Relaxed point defects in SrSnO3 (Pnma)

Each is one defect in a periodic cell, named by the atoms that it adds and removes. Nearby atoms may have rearranged, and its site needn't be the most stable one. Unless it was free, the lattice is the bulk crystal's, which may come from another functional.

O in place of one Sn atom (O49Sn15Sr16, charge +1, atomic moments summing to 0.8 μB), loosely relaxed in r2SCAN:
80
Lattice="0 0 11.4397 -5.7298 -8.0887 5.7199 5.7298 -8.0887 5.7199" pbc="T T T"
O -0.143 -1.853 3.14
O 1.555 -4.245 4.071
O -1.259 -4.286 4.392
Sr 0.09 -5.979 5.736
Sn 2.861 -4.066 5.715
Sr -0.137 -1.899 5.694
O -2.881 -6.047 6.088
O 2.796 -6.101 6.163
O -4.439 -8.362 6.799
O 1.246 -3.747 6.934
O 1.323 -8.398 6.975
O -1.573 -8.37 7.303
O -1.564 -3.752 7.279
O 4.26 -8.583 7.523
O -0.112 -6.069 8.229
Sr -3.145 -9.965 8.546
O 5.266 -8.618 8.494
Sr 2.639 -10.188 8.594
Sn 0.019 -8.092 8.575
Sr -2.769 -6.117 8.619
Sn 0.009 -4.043 8.561
Sr 3.144 -6.146 8.707
O 0.088 -10.13 8.92
O 0.073 -2.013 8.939
O 1.585 -12.424 9.847
O 1.628 -7.835 9.803
O 1.636 -4.317 9.806
O -4.043 -7.848 9.865
O -1.264 -12.483 10.206
O -1.188 -7.876 10.207
O -1.246 -4.252 10.179
O 4.413 -7.729 10.347
O -2.778 -10.15 11.072
O 2.958 -10.113 11.067
Sr 0.132 -6.07 11.295
Sn 2.87 -12.119 11.437
Sr -0.16 -10.144 11.424
Sn -2.826 -8.098 11.438
Sn -2.86 -4.039 11.439
Sr -0.177 -2.022 11.427
Sr 0.191 -14.193 11.45
Sn 2.813 -8.087 11.486
O -2.839 -6.053 11.808
O 2.671 -6.035 11.847
O 1.275 -11.822 12.721
O 1.211 -8.446 12.667
O -4.458 -8.335 12.722
O 1.226 -3.656 12.705
O -1.615 -3.708 13.032
O -1.582 -11.923 13.068
O -1.631 -8.459 13.064
O 4.054 -8.352 13.137
O -0.136 -6.11 13.777
O -0.061 -14.06 13.919
Sr 2.753 -10.162 14.247
Sr -3.061 -10.142 14.24
Sn -0.032 -4.169 14.216
Sn -0.012 -8.094 14.259
Sn 5.706 -8.081 14.305
Sr -2.785 -6.071 14.283
Sr 3.044 -6 14.29
Sn 0.022 -12.038 14.353
O 0.121 -10.071 14.779
O 1.588 -7.668 15.467
O 1.64 -12.415 15.555
O -4.138 -7.801 15.568
O -1.216 -7.718 15.874
O -1.221 -12.398 15.964
O 4.495 -7.814 16
O -2.78 -10.091 16.753
O 2.944 -10.065 16.791
Sr 0.238 -14.246 17.029
Sn 2.759 -8.057 17.031
Sn -2.766 -8.057 17.096
Sn -2.873 -12.119 17.169
Sr -0.165 -10.159 17.273
O 1.265 -11.881 18.424
O -1.67 -11.812 18.812
O -0.087 -14.162 19.614
Sn -0.032 -12.152 20.016

O in place of one Sn atom (O49Sn15Sr16, charge -1, atomic moments summing to 0.9 μB), loosely relaxed in r2SCAN:
80
Lattice="0 0 11.4397 -5.7298 -8.0887 5.7199 5.7298 -8.0887 5.7199" pbc="T T T"
O -0.015 -2.156 3.072
O 1.607 -4.353 4.107
O -1.31 -4.426 4.451
Sr -0.046 -1.752 5.457
Sn -2.79 -8.034 5.694
Sr 0.169 -5.995 5.733
Sn 2.853 -4.059 5.742
Sn -2.841 -4.054 5.755
O 2.748 -6.045 6.105
O -2.97 -6.065 6.179
O 1.051 -8.268 6.825
O -4.745 -8.026 6.908
O 1.204 -3.674 6.946
O 3.915 -8.382 7.242
O -1.773 -8.359 7.436
O -1.644 -3.83 7.397
O -4.946 -7.281 8.101
O -0.088 -6.072 8.231
Sr -3.238 -10.056 8.624
Sn 0.006 -8.1 8.573
Sr 3.154 -6.277 8.634
Sn 0.009 -4.03 8.593
Sn -0.008 -0.048 8.631
Sr 2.993 -10.03 8.688
Sr -2.623 -6.147 8.728
O 0.178 -10.116 8.865
O 0.057 -2.04 9.126
O 1.615 -7.861 9.816
O 1.689 -4.369 9.761
O 1.596 -12.394 9.852
O -4.051 -7.965 10.063
O -1.262 -12.374 10.159
O -1.267 -4.355 10.192
O -1.161 -7.874 10.252
O 4.396 -7.815 10.281
O -2.712 -10.169 11.106
Sr 0.14 -14.094 11.186
O 2.965 -10.138 11.158
Sr -0.095 -10.138 11.372
Sr 0.17 -6.044 11.36
Sn 2.846 -4.056 11.435
Sn -2.779 -8.135 11.537
Sn 2.858 -8.079 11.489
Sr -0.314 -1.942 11.723
O -2.862 -6.096 11.841
O 2.719 -6.054 11.888
O 1.199 -3.793 12.613
O 1.23 -11.834 12.703
O 1.237 -8.431 12.688
O -4.415 -8.412 12.833
O -1.702 -3.807 13.043
O -1.594 -11.944 13.103
O -1.595 -8.488 13.132
O 4.116 -8.352 13.116
O -0.117 -14.264 13.613
O -0.13 -6.099 13.849
Sr 2.763 -10.114 14.233
Sn 0.02 -12.06 14.326
Sr -3.071 -10.179 14.291
Sn 0.015 -8.092 14.304
Sr -2.754 -6.034 14.315
Sr 3.071 -6.026 14.343
Sn -0.027 -4.11 14.277
O 0.12 -10.096 14.794
O 1.585 -12.588 15.509
O 1.637 -7.733 15.472
O -4.122 -7.778 15.626
O -1.217 -12.485 15.914
O -1.198 -7.758 15.939
O 4.445 -7.794 15.909
O 2.809 -10.151 16.72
O -2.838 -10.067 16.831
Sr 0.206 -14.319 17.079
Sn 2.834 -12.166 17.142
Sn 2.769 -8.085 17.11
Sr -0.183 -10.155 17.271
O 1.169 -11.966 18.315
O -1.67 -11.811 18.791
O -0.036 -14.168 19.686
Sn 0.003 -12.121 19.976

O in place of one Sn atom (O49Sn15Sr16, charge -3, atomic moments summing to 0.9 μB), loosely relaxed in r2SCAN:
80
Lattice="0 0 11.4397 -5.7298 -8.0887 5.7199 5.7298 -8.0887 5.7199" pbc="T T T"
O -0.043 -2.188 3.086
O 1.599 -4.461 4.137
O -1.309 -4.424 4.439
Sr -0.061 -1.757 5.423
Sn 2.855 -4.08 5.739
Sr 0.089 -6 5.793
Sn -2.843 -4.049 5.756
O -2.908 -6.058 6.105
O 2.799 -6.074 6.228
O -4.321 -8.39 6.847
O 1.141 -8.293 6.853
O 1.186 -3.72 6.928
O -1.597 -8.398 7.342
O 3.801 -8.464 7.36
O -1.623 -3.788 7.378
O 5.023 -7.816 7.509
O -0.196 -6.065 8.279
Sr -3.314 -9.915 8.52
Sn 0.012 -8.094 8.578
Sr -3.007 -6.264 8.578
Sn -0.004 -4.032 8.596
Sr 2.816 -10.218 8.701
Sr 3.316 -6.196 8.762
O 0.188 -10.131 8.921
O 0.073 -2.007 9.081
O 1.703 -4.368 9.74
O 1.612 -12.398 9.846
O 1.643 -7.825 9.79
O -4.064 -7.965 9.978
O -1.213 -12.492 10.24
O -1.144 -7.927 10.269
O -1.169 -4.223 10.27
O 4.406 -7.81 10.373
O -2.776 -10.186 11.049
O 2.989 -10.132 11.128
Sr 0.158 -6.045 11.303
Sr -0.164 -10.157 11.398
Sn -2.847 -4.041 11.437
Sn -2.81 -8.133 11.475
Sn 2.842 -8.086 11.512
Sr 0.219 -14.214 11.582
Sr -0.196 -1.946 11.684
O -2.849 -6.084 11.797
O 2.674 -6.043 11.871
O 1.233 -3.771 12.619
O 1.271 -11.743 12.693
O -4.474 -8.399 12.74
O 1.194 -8.438 12.656
O -1.614 -11.816 13.077
O -1.632 -8.477 13.098
O -1.676 -3.818 13.057
O 4.016 -8.323 13.227
O -0.134 -6.096 13.789
O 0.146 -13.973 14.069
Sr -3.117 -10.154 14.226
Sn 0.025 -12.036 14.332
Sr 2.748 -10.166 14.27
Sn -0.01 -8.081 14.278
Sn 5.723 -8.085 14.332
Sr -2.755 -6.025 14.301
Sr 3.099 -6.007 14.298
Sn -0.004 -4.128 14.283
O 0.137 -10.063 14.792
O 1.626 -7.681 15.436
O 1.707 -12.341 15.544
O -4.073 -7.76 15.482
O -1.202 -7.717 15.902
O -1.189 -12.428 15.996
O 4.503 -7.758 16.007
O -2.665 -10.131 16.663
O 2.891 -10.066 16.786
Sr 0.268 -14.295 16.897
Sn -2.805 -8.102 17.084
Sn 2.747 -8.039 17.051
Sn -2.858 -12.126 17.155
Sr -0.165 -10.171 17.289
O 1.256 -11.893 18.414
O -1.678 -11.8 18.846
O -0.067 -14.158 19.555
Sn -0.01 -12.154 20.022

O in place of one Sn atom (O49Sn15Sr16, charge -5, atomic moments summing to 0.8 μB), loosely relaxed in r2SCAN:
80
Lattice="0 0 11.4397 -5.7298 -8.0887 5.7199 5.7298 -8.0887 5.7199" pbc="T T T"
O -0.184 -2.344 3.281
O 1.592 -4.536 4.154
O -1.337 -4.55 4.442
Sr -0.164 -1.789 5.563
Sn 2.865 -4.045 5.72
Sr 0.145 -5.994 5.815
O -3 -6.065 6.06
O 2.85 -6.037 6.193
O -4.446 -8.449 6.483
O 1.025 -8.216 6.806
O 1.192 -3.704 6.918
O 3.877 -8.511 7.163
O -1.593 -3.793 7.323
O -1.692 -8.343 7.389
O -0.239 -6.057 8.308
Sr -3.734 -9.575 8.497
Sr -2.956 -6.079 8.516
Sn -0.001 -8.089 8.58
Sn 0.013 -4.036 8.581
Sn 0 0 8.58
Sr 2.956 -10.099 8.652
Sr 3.733 -6.599 8.659
O 0.239 -10.119 8.852
O 0.059 -2.017 9.018
O 1.593 -12.384 9.837
O 1.691 -7.833 9.77
O 1.66 -4.341 9.771
O -3.883 -7.67 9.995
O -1.192 -12.476 10.243
O -1.237 -4.209 10.202
O -1.028 -7.96 10.353
O 4.446 -7.738 10.667
O -2.85 -10.141 10.967
O 2.995 -10.114 11.105
Sr -0.144 -10.183 11.343
Sr 0.144 -5.985 11.269
Sn 2.863 -12.133 11.44
Sn -2.866 -4.045 11.44
Sn 2.864 -4.042 11.44
Sn -2.748 -8.111 11.5
Sr 0.157 -14.399 11.612
Sn 2.782 -8.052 11.574
Sr -0.342 -1.942 11.623
O -2.736 -6.063 11.874
O 2.554 -6.02 11.974
O 1.2 -3.693 12.619
O 1.336 -11.627 12.721
O 1.163 -8.497 12.68
O -4.487 -8.387 12.676
O -1.594 -11.639 13.007
O -1.658 -3.802 13.031
O -1.632 -8.506 13.14
O 3.971 -8.354 13.283
O -0.138 -6.131 13.745
O 0.184 -13.829 13.888
Sr -3.141 -10.158 14.239
O -0.002 -16.172 14.286
Sn -0.017 -11.971 14.314
Sr 2.757 -10.182 14.282
Sn 0 -8.087 14.299
Sr -2.755 -5.991 14.316
Sn 0.014 -4.204 14.288
Sr 3.138 -6.02 14.362
O 0.138 -10.042 14.854
O -3.969 -7.821 15.313
O 1.631 -7.67 15.457
O 1.658 -12.371 15.57
O 4.486 -7.791 15.923
O -1.164 -7.676 15.918
O -1.201 -12.484 15.983
O -2.547 -10.157 16.622
O 2.734 -10.115 16.725
Sr 0.34 -14.238 16.971
Sn -2.781 -8.126 17.024
Sn 2.744 -8.065 17.097
Sr -0.143 -10.193 17.331
O 1.236 -11.968 18.399
O -1.661 -11.836 18.83
O -0.061 -14.161 19.579
Sn -0.013 -12.141 20.02

Sr in place of one O atom (O47Sn16Sr17, charge +2), loosely relaxed in r2SCAN:
80
Lattice="0 0 11.4397 -5.7298 -8.0887 5.7199 5.7298 -8.0887 5.7199" pbc="T T T"
O -0.035 -2.121 3.213
O 1.607 -4.323 4.109
O -1.235 -4.416 4.453
Sr 0.181 -6.084 5.691
Sn -2.832 -4.05 5.681
Sr -0.097 -2.018 5.731
Sn 2.891 -8.116 5.753
O -2.994 -6.08 6.019
O 2.915 -6.074 5.981
O -4.462 -8.464 6.808
O 1.254 -8.292 6.927
O 1.244 -3.831 6.917
O -1.631 -8.316 7.345
O -1.596 -3.836 7.324
O 4.141 -8.323 7.391
O -0.044 -6.08 8.248
Sr -2.504 -6.012 8.401
Sr -2.971 -10.211 8.488
Sn -5.614 -8.214 8.512
Sn 0.038 -8.114 8.532
Sn 0.063 -4.05 8.546
Sn 0.048 -12.134 8.627
Sr 2.833 -10.118 8.576
Sr 3.101 -6.119 8.587
O 0.173 -10.138 8.745
O 0.181 -2.04 8.819
O 1.716 -12.316 9.742
O 1.705 -4.314 9.746
O 1.642 -7.875 9.778
O -1.215 -12.197 10.243
O -1.214 -7.997 10.154
O -1.146 -4.189 10.191
O 4.501 -7.679 10.307
O -3.002 -10.102 11.046
O 3.08 -10.116 11.061
Sr 0.085 -6.09 11.347
Sr 0.134 -14.179 11.367
Sn -2.867 -12.125 11.439
Sr -0.132 -10.117 11.359
Sn 2.8 -8.146 11.426
Sn -2.816 -4.043 11.404
Sn 2.819 -4.039 11.405
Sr -0.172 -2.068 11.422
Sn -2.8 -8.155 11.457
O -2.69 -6.11 11.474
O 2.576 -6.082 11.87
O -4.603 -7.99 12.521
O 1.257 -11.771 12.584
O 1.233 -8.486 12.685
O 1.243 -3.715 12.67
O -1.64 -11.823 13.045
O -1.634 -8.4 13.06
O 4.074 -8.235 13.138
O -1.657 -3.87 13.052
O 0.075 -14.089 13.883
O -0.011 -6.114 13.872
Sn 0.018 -12.049 14.186
Sr -2.937 -10.143 14.336
Sr 2.756 -10.103 14.285
Sn 0.009 -8.116 14.298
Sr -2.726 -6.073 14.266
Sn -0.007 -4.108 14.279
Sn -5.69 -8.141 14.368
Sr 2.855 -6.103 14.531
O 0.009 -10.114 14.716
O 1.812 -12.243 15.335
O -3.986 -7.939 15.432
O 1.628 -7.892 15.563
O -1.209 -7.782 15.9
O -1.149 -12.558 15.955
O 4.534 -8.051 15.998
Sr 0.866 -14.197 16.123
O -2.613 -10.156 16.807
O 2.824 -10.138 16.926
Sn -2.816 -8.114 17.11
Sr -0.05 -10.175 17.202
Sr -0.864 -14.189 17.996
O 1.136 -12.321 18.252
O -1.651 -12.045 18.825
O -0.143 -14.18 20.191

Sr in place of one O atom (O47Sn16Sr17, charge +4), loosely relaxed in r2SCAN:
80
Lattice="0 0 11.4397 -5.7298 -8.0887 5.7199 5.7298 -8.0887 5.7199" pbc="T T T"
Sn -0.022 -4.037 2.87
O 0.006 -2.029 3.239
O 1.602 -4.29 4.104
O -1.373 -4.483 4.606
Sr 0.54 -6.067 5.48
Sr -0.029 -1.929 5.731
O 2.937 -6.066 5.971
Sr -2.128 -6.065 6.452
O -4.438 -8.495 6.949
O 1.23 -8.248 6.948
O 1.234 -3.884 6.952
O -1.751 -8.34 7.287
O 4.185 -8.253 7.267
O -1.746 -3.787 7.282
O -0.382 -6.065 8.046
Sr 2.699 -9.958 8.362
Sn -0.012 -12.112 8.587
Sr -3.008 -10.18 8.624
Sn -5.713 -8.076 8.577
Sn -0.058 -8.068 8.567
Sr 2.997 -6.066 8.557
Sn -0.057 -4.063 8.568
Sn -0.012 -0.019 8.588
O 0.093 -10.08 8.951
O 0.095 -2.05 8.952
Sr -2.89 -6.067 9.215
O 1.524 -7.674 9.814
O 1.522 -4.459 9.816
O 1.558 -12.522 9.976
O -4.211 -7.958 9.969
O -1.315 -12.324 10.114
O 4.427 -7.604 10.071
O -1.307 -7.833 10.206
O -1.309 -4.298 10.204
O 3.122 -9.852 10.747
O -2.839 -10.119 11.183
Sn 2.768 -11.636 11.309
Sr -0.095 -14.153 11.361
Sn -2.847 -12.121 11.424
Sn 2.855 -7.982 11.397
Sn 2.854 -4.15 11.397
Sr -0.234 -10.036 11.478
Sn -2.878 -8.111 11.519
Sr 0.131 -6.066 11.458
Sr -0.233 -2.096 11.479
O -2.978 -6.066 11.738
O 2.761 -6.066 11.919
O 1.296 -11.728 12.668
O 1.266 -8.397 12.681
O 1.267 -3.735 12.683
O -4.413 -8.363 12.812
O -1.54 -11.967 12.982
O 4.174 -8.385 12.953
O -1.629 -8.35 13.103
O -1.629 -3.782 13.102
O 0.398 -14.155 13.835
O -0.086 -6.066 14.008
Sr -3.027 -10.263 14.083
Sn 0.018 -12.146 14.295
Sr 2.724 -10.04 14.344
Sn -0.021 -8.095 14.31
Sr -2.794 -6.066 14.273
Sr 3.04 -6.065 14.332
O 0.008 -10.104 14.677
O 1.605 -7.843 15.541
O 1.518 -12.264 15.69
O -4.171 -7.693 15.699
O -1.305 -12.614 15.787
O 4.418 -7.897 15.837
O -1.37 -7.653 16.049
O -2.611 -10.368 16.469
O 2.891 -10.102 16.902
Sn -2.964 -8.583 17.031
Sn 2.883 -8.099 17.144
Sr 0.054 -14.153 17.208
Sn 2.851 -12.11 17.238
Sr -0.03 -10.203 17.169
O 1.316 -11.856 18.531
O -1.556 -11.836 18.671
O -0.061 -14.155 19.72

Sr in place of one O atom (O47Sn16Sr17, charge +3, atomic moments summing to 0.6 μB), loosely relaxed in r2SCAN:
80
Lattice="0 0 11.4397 -5.7298 -8.0887 5.7199 5.7298 -8.0887 5.7199" pbc="T T T"
Sn -0.072 -0.112 2.714
O 0.066 -2.045 3.258
O 1.602 -4.3 4.111
O -1.236 -4.37 4.443
Sr 0.174 -6.073 5.682
Sn -2.834 -4.043 5.679
Sr -0.084 -2.029 5.767
O -2.982 -6.076 5.994
O 2.917 -6.078 5.951
O -4.459 -8.459 6.921
O 1.21 -8.275 6.896
O 1.262 -3.856 6.931
O -1.589 -3.834 7.313
O 4.017 -8.364 7.367
O -1.66 -8.288 7.376
O -0.021 -6.072 8.266
Sr -2.479 -5.984 8.365
Sr -2.968 -10.208 8.5
Sn 0.033 -8.11 8.53
Sr 3.014 -6.08 8.55
Sn 0.063 -4.041 8.547
Sn 0.033 -12.13 8.622
Sr 2.751 -10.147 8.564
O 0.156 -10.134 8.738
O 0.194 -2.031 8.781
O 1.693 -12.32 9.755
O 1.662 -7.885 9.763
O 1.698 -4.284 9.763
O -1.221 -12.177 10.239
O -1.209 -7.998 10.172
O 4.587 -7.713 10.235
O -1.15 -4.173 10.188
O -3.013 -10.084 11.074
O 3.064 -10.113 11.052
Sr 0.122 -14.148 11.345
Sn -2.864 -12.125 11.435
Sr -0.099 -10.137 11.372
Sn 2.806 -8.15 11.415
Sr 0.096 -6.077 11.363
Sn -2.807 -4.035 11.417
Sn 2.823 -4.037 11.413
Sr -0.145 -2.069 11.383
Sn -2.735 -8.16 11.531
O -2.645 -6.106 11.519
O 2.605 -6.094 11.817
O -4.582 -7.956 12.509
O 1.253 -11.826 12.603
O 1.235 -8.469 12.676
O 1.242 -3.728 12.673
O -1.631 -11.888 13.061
O -1.617 -8.432 13.118
O 4.094 -8.239 13.092
O -1.635 -3.802 13.055
O 0.128 -14.19 13.9
O -0.023 -6.098 13.893
Sn 0.021 -12.081 14.214
Sr 2.749 -10.102 14.277
Sn 0.019 -8.116 14.307
Sr -2.702 -6.07 14.304
Sn -0.001 -4.072 14.282
Sr -2.921 -10.162 14.358
Sn -5.695 -8.136 14.364
Sr 2.83 -6.077 14.494
O 0.034 -10.131 14.71
O 1.811 -12.296 15.344
O -4.013 -7.936 15.472
O 1.636 -7.878 15.528
O -1.136 -12.576 15.943
O -1.208 -7.802 15.917
O 4.535 -8.071 15.998
Sr 0.929 -14.272 16.145
O -2.638 -10.148 16.836
O 2.775 -10.144 16.89
Sn -2.822 -8.11 17.132
Sr -0.054 -10.168 17.196
Sn 2.853 -8.118 17.15
Sr -0.833 -14.179 17.957
O 1.147 -12.321 18.264
O -1.652 -12.054 18.815
O -0.172 -14.178 20.181

Sr in place of one Sn atom (O48Sn15Sr17, charge -2), loosely relaxed in r2SCAN:
80
Lattice="0 0 11.4397 -5.7298 -8.0887 5.7199 5.7298 -8.0887 5.7199" pbc="T T T"
Sr -0.001 -0.001 2.86
O 0.125 -2.233 3.37
O 1.638 -4.473 4.121
O -1.293 -4.442 4.46
Sr 0.164 -6.055 5.722
Sn -2.865 -4.044 5.72
Sn 2.865 -4.043 5.719
Sr -0.185 -1.978 5.752
O -2.959 -6.063 6.11
O 2.782 -6.051 6.146
O -4.418 -8.468 6.728
O 1.118 -8.326 6.881
O 1.225 -3.733 6.948
O 3.909 -8.467 7.238
O -1.597 -3.748 7.323
O -1.647 -8.36 7.373
O -0.11 -6.055 8.215
Sr -3.101 -10.073 8.525
Sr 2.711 -10.117 8.564
Sn -0.001 -8.089 8.58
Sr -2.714 -6.059 8.595
Sr 3.1 -6.106 8.636
Sn 0.008 -4.037 8.577
O 0.108 -10.122 8.944
O 0.077 -2.025 8.999
O 1.597 -12.427 9.837
O 1.645 -7.817 9.787
O 1.641 -4.348 9.791
O -3.911 -7.709 9.921
O -1.225 -12.445 10.212
O -1.252 -4.316 10.178
O -1.12 -7.851 10.277
O 4.415 -7.705 10.431
O -2.782 -10.126 11.012
O 2.958 -10.114 11.05
Sr 0.186 -14.202 11.407
Sr -0.165 -10.121 11.438
Sr 0.152 -6.03 11.381
Sn 2.865 -4.045 11.441
Sn -2.796 -8.09 11.48
Sn 2.82 -8.068 11.499
Sr -0.246 -2.001 11.511
O -2.84 -6.045 11.892
O 2.648 -6.036 11.91
O 1.233 -3.721 12.649
O 1.293 -11.735 12.7
O -4.489 -8.387 12.681
O 1.207 -8.422 12.681
O -1.639 -11.706 13.038
O -1.614 -3.735 13.04
O -1.623 -8.424 13.1
O 4.051 -8.383 13.157
O -0.125 -13.944 13.79
O -0.107 -6.092 13.851
Sn -0.017 -12.06 14.292
Sr -3.072 -10.102 14.253
Sr 2.696 -10.142 14.251
Sn -5.729 -8.088 14.299
Sn -0.001 -8.089 14.3
Sr 3.073 -6.073 14.346
Sr -2.7 -6.036 14.349
Sn 0.016 -4.116 14.308
O 0.105 -10.085 14.75
O -4.05 -7.796 15.441
O 1.622 -7.752 15.499
O 1.613 -12.444 15.558
O -1.235 -12.455 15.949
O -1.207 -7.756 15.921
O 4.487 -7.792 15.915
O -2.651 -10.141 16.691
O 2.84 -10.133 16.706
Sr 0.246 -14.173 17.089
Sn -2.823 -8.108 17.1
Sn 2.795 -8.088 17.119
Sn 2.863 -12.133 17.159
Sr -0.153 -10.15 17.22
O 1.251 -11.86 18.422
O -1.642 -11.829 18.81
O -0.078 -14.152 19.599
Sn -0.009 -12.14 20.022

Sr in place of one Sn atom (O48Sn15Sr17, charge -1, atomic moments summing to 0.9 μB), loosely relaxed in r2SCAN:
80
Lattice="0 0 11.4397 -5.7298 -8.0887 5.7199 5.7298 -8.0887 5.7199" pbc="T T T"
Sr -0.001 0 2.86
O 0.153 -2.23 3.389
O 1.627 -4.451 4.121
O -1.29 -4.429 4.456
Sr 0.16 -6.054 5.727
Sn -2.865 -4.044 5.72
Sn 2.865 -4.044 5.719
Sr -0.178 -1.987 5.785
O -2.965 -6.064 6.114
O 2.783 -6.054 6.132
O -4.419 -8.486 6.739
O 1.128 -8.325 6.887
O 1.236 -3.741 6.955
O 3.917 -8.484 7.238
O -1.595 -3.755 7.319
O -1.648 -8.35 7.372
O -0.093 -6.055 8.224
Sr -3.06 -10.091 8.534
Sr 2.688 -10.129 8.558
Sn -0.001 -8.089 8.58
Sr 3.062 -6.086 8.627
Sr -2.689 -6.049 8.602
Sn 0.008 -4.037 8.578
Sn 0 0.001 8.58
O 0.092 -10.122 8.935
O 0.073 -2.023 8.98
O 1.595 -12.422 9.841
O 1.646 -7.827 9.788
O 1.635 -4.334 9.802
O -3.919 -7.693 9.922
O -1.237 -12.437 10.204
O -1.255 -4.307 10.177
O -1.129 -7.852 10.273
O 4.416 -7.689 10.419
O -2.785 -10.123 11.028
O 2.964 -10.112 11.046
Sr 0.176 -14.19 11.374
Sr -0.163 -10.124 11.432
Sr 0.145 -6.029 11.375
Sn -2.865 -4.045 11.44
Sn 2.865 -4.045 11.44
Sn -2.796 -8.09 11.483
Sn 2.811 -8.081 11.494
Sr -0.246 -2.021 11.482
O -2.836 -6.045 11.887
O 2.668 -6.046 11.888
O 1.29 -11.748 12.704
O -4.483 -8.373 12.685
O 1.207 -8.423 12.682
O 1.24 -3.73 12.661
O -1.628 -11.726 13.038
O -1.608 -3.724 13.04
O -1.623 -8.426 13.101
O 4.059 -8.374 13.135
O -0.152 -13.947 13.771
O -0.105 -6.093 13.849
Sn -0.01 -12.056 14.302
Sr -3.069 -10.107 14.259
Sr 2.708 -10.136 14.251
Sn -0.001 -8.088 14.3
Sr 3.069 -6.071 14.341
Sr -2.708 -6.04 14.349
Sn 0.008 -4.121 14.298
O 0.105 -10.084 14.751
O -4.06 -7.804 15.464
O 1.621 -7.752 15.498
O 1.607 -12.452 15.56
O -1.24 -12.447 15.939
O -1.209 -7.754 15.918
O 4.482 -7.805 15.914
O -2.67 -10.132 16.713
O 2.834 -10.132 16.713
Sr 0.245 -14.156 17.117
Sn -2.812 -8.096 17.106
Sn 2.796 -8.087 17.116
Sr -0.149 -10.147 17.225
O 1.253 -11.869 18.421
O -1.636 -11.845 18.798
O -0.073 -14.154 19.618
Sn -0.009 -12.14 20.022

Sn in place of one O atom (O47Sn17Sr16, charge +2), loosely relaxed in r2SCAN:
80
Lattice="0 0 11.4397 -5.7298 -8.0887 5.7199 5.7298 -8.0887 5.7199" pbc="T T T"
Sn 0.056 -4.023 2.949
O 0.282 -2.064 3.608
O 1.628 -4.446 4.178
O -1.246 -4.329 4.543
Sr 0.246 -6.078 5.703
O -3.053 -6.082 6.07
O 2.884 -6.07 6.058
Sr -0.331 -2.328 6.098
O -4.661 -8.366 6.395
O 1.209 -8.311 6.926
O 1.311 -3.905 7.078
O 3.99 -8.497 7.301
O -1.765 -8.285 7.444
O -1.66 -3.92 7.414
O -0.016 -6.093 8.243
Sr -2.784 -10.324 8.524
Sn 0.052 -12.086 8.566
Sr 2.741 -10.113 8.628
Sn 0.018 -8.086 8.586
Sr -2.61 -6.025 8.585
Sr 2.875 -5.995 8.568
Sn -0.008 -4.108 8.644
Sn 0.014 -0.019 8.566
O 0.028 -2.076 8.847
O 0.021 -10.083 8.91
O 1.635 -12.319 9.822
O 1.739 -7.877 9.786
O 1.523 -4.295 9.946
O -1.302 -12.284 10.074
Sn -4.848 -8.381 10.139
O -1.284 -4.386 10.214
O -1.138 -7.785 10.272
O 4.672 -7.788 10.451
Sr 0.166 -14.053 11.046
O -2.865 -10.078 11.037
O 2.974 -10.12 11.156
Sr -0.207 -2.18 11.369
Sn 2.831 -12.162 11.47
Sn -2.835 -12.11 11.454
Sr -0.084 -10.089 11.455
Sn 2.905 -8.078 11.486
Sr 0.214 -6.045 11.484
Sn -2.87 -4.063 11.456
Sn -2.681 -8.056 11.589
O 2.823 -6.042 11.817
O -2.898 -6.043 11.933
O -4.626 -8.39 12.545
O 1.287 -11.773 12.715
O 1.217 -8.304 12.654
O 1.347 -3.69 12.802
O -1.575 -11.57 12.957
O -1.525 -3.681 13.086
O -1.602 -8.404 13.192
O 4.03 -8.337 13.182
O -0.436 -13.89 13.423
Sn -0.048 -15.8 13.584
O -0.07 -6.043 13.951
Sn -0.04 -12.069 14.242
Sr -3.036 -10.137 14.304
Sr 2.687 -10.117 14.267
Sn 0.05 -8.069 14.331
Sr 3.029 -6.084 14.341
Sr -2.622 -5.991 14.392
O 0.161 -10.089 14.73
O -3.939 -7.874 15.296
O 1.67 -7.795 15.518
O 1.505 -12.602 15.579
O -1.367 -12.439 15.762
O 4.54 -7.887 15.937
O -1.145 -7.786 15.985
O 2.883 -10.155 16.737
O -2.678 -10.115 16.797
Sn -2.828 -8.085 17.072
Sn 2.86 -8.103 17.112
Sn -2.863 -12.113 17.151
Sr -0.091 -10.069 17.174
Sr -0.032 -13.853 17.325
O 1.304 -11.816 18.434
O -1.454 -11.937 18.626
O -0.043 -14.133 19.783
